Relaxed surfaces of BeCd3Te4 (I-42m)

Miller indices refer to the conventional cell with roughly a = 6.3 Å, c = 12.6 Å. A slab's termination, or an adsorbate's site, needn't be the most stable one. Unless it was free, the lattice is the bulk crystal's, which may come from another functional.

A (103) slab (6 Be, 18 Cd and 24 Te atoms), relaxed in r2SCAN+rVV10 with the first 20 atoms held:
48
Lattice="11.7648 0 0 3.378 12.1472 0 0 0 24.8076" pbc="T T F"
Te 2.39 4.078 10.666
Te 4.079 10.151 10.666
Cd 5.009 5.15 10.902
Cd 6.698 11.224 10.902
Te 6.698 2.88 11.138
Te 8.387 8.953 11.138
Cd 9.202 3.984 11.771
Cd 10.891 10.058 11.771
Te 11.118 1.981 12.228
Te 12.807 8.054 12.228
Be 1.631 2.818 12.64
Be 3.32 8.892 12.64
Te 3.149 0.925 13.051
Te 4.838 6.999 13.051
Cd 5.824 1.652 13.509
Cd 7.513 7.726 13.509
Te 9.088 5.487 14.142
Te 10.777 11.56 14.142
Cd 10.018 0.486 14.378
Cd 11.707 6.559 14.378
Te 7.047 2.613 7.004
Te 11.663 1.462 7.502
Te 13.547 7.434 7.497
Cd 9.497 3.183 7.916
Cd 12.476 9.694 8.377
Te 4.35 0.28 8.582
Te 6.176 6.313 8.562
Cd 2.279 2.049 8.741
Cd 4.162 8.115 8.813
Be 6.339 1.623 8.976
Te 9.93 5.57 9.508
Be 8.082 7.077 9.704
Te 11.523 11.808 9.666
Cd 10.922 0.339 9.948
Cd 12.617 6.326 9.969
Te 3.604 10.504 14.515
Te 1.586 4.263 14.647
Cd 4.304 4.852 14.743
Be 8.345 3.69 15.529
Be 9.924 9.788 15.54
Cd 6.309 11.79 15.607
Te 7.659 9.336 15.801
Te 6.071 3.163 15.915
Cd 13.487 9.349 15.941
Cd 0.686 2.377 16.615
Te 9.692 2.111 16.654
Te 11.265 8.176 16.72
Te 2.478 0.918 17.929
